Relaxed structures: Zn0.375Cd0.625Se/Hg0.3125Zn0.5625Cd0.125S0.625Se0.1875Te0.1875 on InP(001)

Each layer is strained to the substrate's lattice, and an alloy is one quasirandom cell.

Bulk Hg0.3125Zn0.5625Cd0.125S0.625Se0.1875Te0.1875, strained in its (001) plane (2 Cd, 5 Hg, 10 S, 3 Se, 3 Te and 9 Zn atoms), relaxed in r2SCAN+rVV10:
32
Lattice="8.3226 0 0 0 8.3226 0 0 0 11.1907" pbc="T T T"
Cd 3.967 4.203 0.458
Zn 4.087 0.027 0.685
Zn 0.16 3.998 0.67
Zn 0.039 0.11 0.827
S 6.198 0.075 1.838
Te 6.271 4.049 2.004
S 2.097 0.018 2.053
Se 2.009 4.133 2.25
Zn 2.108 6.391 3.388
Hg 6.268 6.385 3.432
Zn 2.055 1.912 3.469
Cd 6.266 1.839 3.669
S 4.011 6.35 4.728
S 3.985 1.949 4.775
S 0.167 1.853 4.924
Se 0.172 6.431 4.895
Hg 3.977 4.156 6.005
Hg 0.167 4.099 6.203
Zn 0.084 0.029 6.423
Hg 4.117 8.303 6.428
Te 6.172 4.289 7.713
S 6.368 8.276 7.664
S 1.971 0.035 7.822
Se 2.153 4.127 7.972
Zn 2.18 6.376 9.073
Zn 6.126 6.488 9.146
Zn 2.066 1.944 9.201
Hg 6.295 2.017 9.268
S 4.126 6.469 10.408
S 4.003 1.906 10.496
Te 0.026 6.273 10.542
S 0.183 2.008 10.625

A superlattice of the two layers (19 Cd, 6 Hg, 15 S, 29 Se, 4 Te and 23 Zn atoms), relaxed in r2SCAN:
96
Lattice="8.3226 0 0 0 8.3226 0 0 0 34.8386" pbc="T T T"
Cd 0.048 4.061 0.714
Cd 4.103 4.14 0.682
Cd 4.093 0.008 0.817
Zn 0.079 0.126 0.791
Se 6.363 0.135 2.184
Se 1.957 0.117 2.338
Se 6.229 4.036 2.267
Se 2.086 4.036 2.385
Zn 6.27 2.054 3.737
Cd 6.298 6.271 3.67
Zn 2.049 2.058 3.824
Cd 2.027 6.25 3.791
Se 4.18 1.966 5.097
Se 8.298 2.085 5.208
Se 4.195 6.346 5.254
Se 8.285 6.232 5.393
Zn 4.177 0.032 6.627
Zn 8.309 0.037 6.636
Cd 4.163 4.113 6.654
Zn 8.301 4.116 6.654
Se 2.08 0.014 7.964
Se 6.241 0.015 7.989
Se 1.952 4.158 8.104
Se 6.354 4.158 8.123
Cd 2.028 2.035 9.656
Cd 6.282 2.039 9.663
Cd 2.026 6.298 9.664
Cd 6.285 6.294 9.671
Se 4.157 2.084 11.189
Se 4.157 6.228 11.233
Se 8.314 1.971 11.325
Se 8.315 6.359 11.376
Cd 4.195 0.018 12.81
Zn 8.295 0.034 12.813
Cd 4.171 4.128 12.837
Cd 8.311 4.139 12.831
Se 1.968 0.104 14.232
Se 6.362 0.09 14.326
Se 2.079 4.051 14.434
Se 6.243 4.058 14.473
Zn 2.041 1.996 15.782
Cd 2.041 6.316 15.781
Zn 6.284 2.03 15.859
Cd 6.289 6.281 15.901
Se 4.127 1.906 17.115
Se 0.045 2.033 17.258
Se 4.12 6.384 17.373
Se 0.057 6.253 17.493
Cd 3.96 4.072 18.611
Zn 0.14 4.085 18.664
Zn 0.026 0.04 18.775
Zn 4.125 0.069 18.773
S 6.237 0.076 19.897
S 2.072 0.041 20.065
Te 6.304 4.055 20.085
Se 1.951 4.111 20.306
Zn 2.1 6.397 21.413
Zn 2.014 1.899 21.536
Hg 6.259 6.393 21.502
Cd 6.302 1.841 21.73
S 3.986 1.95 22.802
S 3.992 6.351 22.78
S 0.168 1.863 23.029
Se 0.177 6.438 22.957
Hg 3.972 4.148 24.059
Hg 0.164 4.123 24.303
Zn 0.085 0.026 24.5
Hg 4.112 8.315 24.476
S 6.36 8.277 25.741
Te 6.159 4.283 25.799
S 1.977 0.041 25.902
Se 2.165 4.128 26.056
Zn 2.188 6.383 27.155
Zn 6.125 6.49 27.228
Zn 2.069 1.943 27.299
Hg 6.298 2.01 27.362
S 4.127 6.481 28.497
S 4.003 1.903 28.608
Te 0.035 6.283 28.627
S 0.19 2.001 28.738
Cd 3.966 4.217 29.732
Zn 4.087 0.021 29.993
Zn 0.182 4.01 29.953
Zn 0.077 0.096 30.141
S 6.208 0.047 31.141
Te 6.279 4.082 31.265
S 2.123 0.004 31.412
Se 2.025 4.16 31.539
Zn 2.095 1.957 32.771
Zn 2.111 6.37 32.776
Hg 6.243 6.377 32.763
Cd 6.229 1.862 32.902
S 0.147 1.922 34.142
S 4.008 2.02 34.112
S 4.026 6.287 34.138
Se 0.137 6.4 34.264
